Relaxed structures: P63/mmc Be(10-10) on Pnma TiSi(210)

12 cells of Be(10-10) on 2 of TiSi(210), with [1-212] along [1-20]; the film is strained by +3.0% and −2.8% in the plane and −0.5% along its normal. The learned potential PET-MAD placed the film on the substrate, for up to three pairs of terminations. DFT then relaxed up to 6 Å on each side of the interface, with the rest of the substrate held and the rest of the film rigid, and the same atoms of each slab alone.

The interface (Be144Si40Ti40), relaxed in r2SCAN+rVV10:
224
Lattice="0 9.7399 0 -9.9762 0 0 0 0 35.84" pbc="T T F"
Si -9.239 1.668 6.742
Si -4.251 1.668 6.742
Si -8.221 6.538 6.741
Si -3.233 6.538 6.741
Ti -8.096 4.033 7.181
Ti -3.108 4.033 7.181
Ti -9.363 8.901 7.179
Ti -4.375 8.901 7.179
Si -5.653 3.433 7.455
Si -0.665 3.433 7.455
Si -6.817 8.303 7.453
Si -1.829 8.303 7.453
Ti -6.835 1.139 7.598
Ti -1.847 1.139 7.598
Ti -5.636 6.01 7.601
Ti -0.648 6.01 7.601
Si -9.316 4.338 9.325
Si -4.328 4.338 9.325
Si -8.144 9.208 9.323
Si -3.156 9.208 9.323
Ti -9.322 1.777 9.41
Ti -4.334 1.777 9.41
Ti -8.137 6.647 9.41
Ti -3.149 6.647 9.41
Ti -6.868 3.752 9.921
Ti -1.88 3.752 9.921
Ti -5.604 8.623 9.922
Ti -0.616 8.623 9.922
Si -6.733 1.203 10.101
Si -1.745 1.203 10.101
Si -5.738 6.073 10.101
Si -0.75 6.073 10.101
Si -8.204 2.121 11.716
Si -3.216 2.121 11.716
Si -9.254 6.991 11.716
Si -4.266 6.991 11.716
Ti -9.337 4.425 11.862
Ti -4.349 4.425 11.862
Ti -8.121 9.295 11.862
Ti -3.133 9.295 11.862
Ti -5.627 1.549 12.354
Ti -0.639 1.549 12.354
Ti -6.843 6.419 12.354
Ti -1.855 6.419 12.354
Si -6.761 3.858 12.464
Si -1.788 3.857 12.458
Si -5.693 8.731 12.505
Si -0.719 8.728 12.489
Si -8.184 4.804 14.119
Si -3.209 4.785 14.144
Ti -8.065 2.215 14.231
Si -4.264 9.649 14.223
Si -9.254 9.658 14.157
Ti -3.103 2.224 14.297
Ti -9.375 7.105 14.278
Ti -4.368 7.108 14.331
Ti -5.614 4.237 14.691
Ti -0.623 4.212 14.659
Ti -6.847 9.131 14.753
Ti -1.86 9.081 14.759
Si -0.702 1.645 14.883
Si -5.636 1.687 14.928
Si -1.826 6.534 14.919
Si -6.804 6.569 14.909
Si -9.19 2.632 16.437
Si -8.281 7.536 16.587
Si -4.224 2.588 16.728
Ti -3.1 4.862 16.733
Ti -8.128 4.973 16.682
Ti -9.325 0.136 16.789
Si -3.262 7.386 16.779
Ti -4.348 0.045 17.051
Ti -6.8 2.24 17.08
Si -0.607 4.325 17.093
Ti -1.754 2.055 17.183
Si -5.658 4.517 17.155
Ti -0.687 6.782 17.179
Ti -5.8 7.015 17.204
Si -1.713 9.152 17.282
Si -6.885 9.438 17.261
Be -9.442 2.699 18.723
Be -8.44 6.718 18.782
Be -7.803 1.016 18.948
Be -6.879 5.13 18.927
Be -2.642 6.023 18.933
Be -0.203 8.442 18.949
Be -3.573 1.852 18.965
Be -5.234 3.409 19.011
Be -4.297 7.652 19.022
Be -1.188 4.373 19.093
Be -5.907 9.059 19.123
Be -2.012 0.372 19.169
Be -4.755 5.541 19.285
Be -9.869 0.715 19.536
Be -5.668 1.419 19.456
Be -7.323 3.053 19.539
Be -3.177 3.942 19.523
Be -8.985 4.759 19.47
Be -2.226 8.003 19.538
Be -8.094 8.771 19.497
Be -1.539 2.318 19.688
Be -0.624 6.403 19.665
Be -6.356 7.084 19.674
Be -3.996 9.634 19.721
Be -6.056 4.358 20.836
Be -3.525 6.757 20.849
Be -6.887 0.259 20.888
Be -8.576 1.891 20.875
Be -4.385 2.681 20.852
Be -0.201 3.513 20.881
Be -1.9 5.152 20.933
Be -7.708 5.946 20.892
Be -9.311 7.575 20.887
Be -1.032 9.188 20.914
Be -2.762 1.089 21.015
Be -5.193 8.37 21.005
Be -0.659 1.491 21.518
Be -6.487 2.304 21.504
Be -2.321 3.133 21.523
Be -8.113 3.907 21.494
Be -3.971 4.732 21.505
Be -9.774 5.545 21.494
Be -1.437 7.168 21.539
Be -7.267 7.97 21.518
Be -3.11 8.783 21.532
Be -8.947 9.603 21.512
Be -4.838 0.684 21.556
Be -5.609 6.34 21.561
Be -9.358 2.698 22.841
Be -5.213 3.522 22.84
Be -1.054 4.333 22.85
Be -6.868 5.123 22.849
Be -8.528 6.761 22.847
Be -1.88 0.26 22.878
Be -7.705 1.073 22.866
Be -3.571 1.909 22.876
Be -2.728 5.956 22.857
Be -4.362 7.567 22.88
Be -0.214 8.39 22.869
Be -6.056 9.2 22.875
Be -9.782 0.674 23.502
Be -5.625 1.485 23.502
Be -1.469 2.297 23.502
Be -7.288 3.109 23.502
Be -3.131 3.92 23.502
Be -8.951 4.732 23.502
Be -4.794 5.544 23.502
Be -0.637 6.355 23.502
Be -6.457 7.167 23.502
Be -2.3 7.979 23.502
Be -8.119 8.79 23.502
Be -3.963 9.602 23.502
Be -6.874 0.269 24.823
Be -2.717 1.08 24.823
Be -8.537 1.892 24.823
Be -4.38 2.704 24.823
Be -0.223 3.515 24.823
Be -6.043 4.327 24.823
Be -1.886 5.139 24.823
Be -7.705 5.95 24.823
Be -3.549 6.762 24.823
Be -9.368 7.574 24.823
Be -5.211 8.385 24.823
Be -1.054 9.197 24.823
Be -4.796 0.675 25.402
Be -0.639 1.487 25.402
Be -6.458 2.298 25.402
Be -2.302 3.11 25.402
Be -8.121 3.922 25.402
Be -3.964 4.733 25.402
Be -9.784 5.545 25.402
Be -5.627 6.356 25.402
Be -1.47 7.168 25.402
Be -7.29 7.98 25.402
Be -3.133 8.791 25.402
Be -8.953 9.603 25.402
Be -1.887 0.271 26.758
Be -7.706 1.082 26.758
Be -3.549 1.894 26.758
Be -9.369 2.706 26.758
Be -5.212 3.517 26.758
Be -1.055 4.329 26.758
Be -6.875 5.141 26.758
Be -2.718 5.952 26.758
Be -8.537 6.764 26.758
Be -4.381 7.576 26.758
Be -0.224 8.387 26.758
Be -6.043 9.199 26.758
Be -9.783 0.676 27.322
Be -5.626 1.488 27.322
Be -1.469 2.3 27.322
Be -7.288 3.111 27.322
Be -3.132 3.923 27.322
Be -8.951 4.735 27.322
Be -4.794 5.546 27.322
Be -0.638 6.358 27.322
Be -6.457 7.17 27.322
Be -2.3 7.981 27.322
Be -8.12 8.793 27.322
Be -3.963 9.605 27.322
Be -6.869 0.269 28.68
Be -2.712 1.081 28.68
Be -8.532 1.893 28.68
Be -4.375 2.704 28.68
Be -0.218 3.516 28.68
Be -6.038 4.327 28.68
Be -1.881 5.139 28.68
Be -7.7 5.951 28.68
Be -3.544 6.763 28.68
Be -9.363 7.574 28.68
Be -5.206 8.386 28.68
Be -1.05 9.197 28.68
Be -4.791 0.675 29.214
Be -0.634 1.486 29.214
Be -6.454 2.298 29.214
Be -2.297 3.11 29.214
Be -8.117 3.921 29.214
Be -3.96 4.733 29.214
Be -9.779 5.545 29.214
Be -5.622 6.356 29.214
Be -1.466 7.168 29.214
Be -7.285 7.98 29.214
Be -3.128 8.791 29.214
Be -8.948 9.603 29.214

The strained slab of P63/mmc Be(10-10) alone (Be144), relaxed in r2SCAN+rVV10:
144
Lattice="0 9.7399 0 -9.9762 0 0 0 0 24" pbc="T T F"
Be -1.88 0.236 6.945
Be -7.699 1.047 6.945
Be -3.542 1.859 6.945
Be -9.362 2.67 6.945
Be -5.205 3.482 6.945
Be -1.048 4.294 6.945
Be -6.868 5.106 6.945
Be -2.711 5.917 6.945
Be -8.53 6.729 6.945
Be -4.373 7.54 6.945
Be -0.217 8.352 6.945
Be -6.036 9.164 6.945
Be -9.778 0.642 7.419
Be -5.621 1.453 7.419
Be -1.464 2.265 7.419
Be -7.284 3.077 7.419
Be -3.127 3.888 7.419
Be -8.946 4.7 7.419
Be -4.79 5.512 7.419
Be -0.633 6.323 7.419
Be -6.452 7.135 7.419
Be -2.296 7.947 7.419
Be -8.115 8.758 7.419
Be -3.958 9.57 7.419
Be -6.868 0.236 8.804
Be -2.712 1.048 8.804
Be -8.531 1.86 8.804
Be -4.375 2.671 8.804
Be -0.218 3.483 8.804
Be -6.037 4.295 8.804
Be -1.88 5.106 8.804
Be -7.7 5.918 8.804
Be -3.543 6.73 8.804
Be -9.363 7.541 8.804
Be -5.206 8.353 8.804
Be -1.049 9.165 8.804
Be -4.79 0.642 9.34
Be -0.634 1.454 9.34
Be -6.453 2.266 9.34
Be -2.296 3.078 9.34
Be -8.116 3.889 9.34
Be -3.959 4.701 9.34
Be -9.778 5.513 9.34
Be -5.622 6.324 9.34
Be -1.465 7.136 9.34
Be -7.284 7.947 9.34
Be -3.128 8.759 9.34
Be -8.947 9.571 9.34
Be -1.881 0.237 10.727
Be -7.7 1.048 10.727
Be -3.543 1.86 10.727
Be -9.363 2.672 10.727
Be -5.206 3.483 10.727
Be -1.049 4.295 10.727
Be -6.869 5.107 10.727
Be -2.712 5.918 10.727
Be -8.531 6.73 10.727
Be -4.375 7.542 10.727
Be -0.218 8.353 10.727
Be -6.037 9.165 10.727
Be -9.778 0.642 11.339
Be -5.621 1.454 11.339
Be -1.464 2.266 11.339
Be -7.284 3.077 11.339
Be -3.127 3.889 11.339
Be -8.947 4.701 11.339
Be -4.79 5.512 11.339
Be -0.633 6.324 11.339
Be -6.453 7.136 11.339
Be -2.296 7.947 11.339
Be -8.115 8.759 11.339
Be -3.959 9.571 11.339
Be -6.87 0.237 12.66
Be -2.713 1.049 12.66
Be -8.533 1.861 12.66
Be -4.376 2.672 12.66
Be -0.219 3.484 12.66
Be -6.038 4.296 12.66
Be -1.882 5.107 12.66
Be -7.701 5.919 12.66
Be -3.544 6.731 12.66
Be -9.364 7.542 12.66
Be -5.207 8.354 12.66
Be -1.05 9.166 12.66
Be -4.792 0.643 13.239
Be -0.635 1.455 13.239
Be -6.454 2.267 13.239
Be -2.298 3.078 13.239
Be -8.117 3.89 13.239
Be -3.96 4.702 13.239
Be -9.78 5.513 13.239
Be -5.623 6.325 13.239
Be -1.466 7.137 13.239
Be -7.286 7.949 13.239
Be -3.129 8.76 13.239
Be -8.948 9.572 13.239
Be -1.883 0.239 14.595
Be -7.702 1.051 14.595
Be -3.545 1.863 14.595
Be -9.365 2.674 14.595
Be -5.208 3.486 14.595
Be -1.051 4.298 14.595
Be -6.87 5.109 14.595
Be -2.714 5.921 14.595
Be -8.533 6.733 14.595
Be -4.377 7.544 14.595
Be -0.22 8.356 14.595
Be -6.039 9.168 14.595
Be -9.778 0.645 15.159
Be -5.622 1.457 15.159
Be -1.465 2.268 15.159
Be -7.284 3.08 15.159
Be -3.128 3.892 15.159
Be -8.947 4.703 15.159
Be -4.79 5.515 15.159
Be -0.634 6.327 15.159
Be -6.453 7.138 15.159
Be -2.296 7.95 15.159
Be -8.116 8.762 15.159
Be -3.959 9.573 15.159
Be -6.865 0.238 16.518
Be -2.708 1.05 16.518
Be -8.528 1.861 16.518
Be -4.371 2.673 16.518
Be -0.214 3.485 16.518
Be -6.034 4.296 16.518
Be -1.877 5.108 16.518
Be -7.696 5.919 16.518
Be -3.54 6.731 16.518
Be -9.359 7.543 16.518
Be -5.202 8.354 16.518
Be -1.046 9.166 16.518
Be -4.787 0.643 17.051
Be -0.63 1.455 17.051
Be -6.45 2.267 17.051
Be -2.293 3.078 17.051
Be -8.113 3.89 17.051
Be -3.956 4.702 17.051
Be -9.775 5.513 17.051
Be -5.618 6.325 17.051
Be -1.462 7.137 17.051
Be -7.281 7.948 17.051
Be -3.124 8.76 17.051
Be -8.944 9.572 17.051
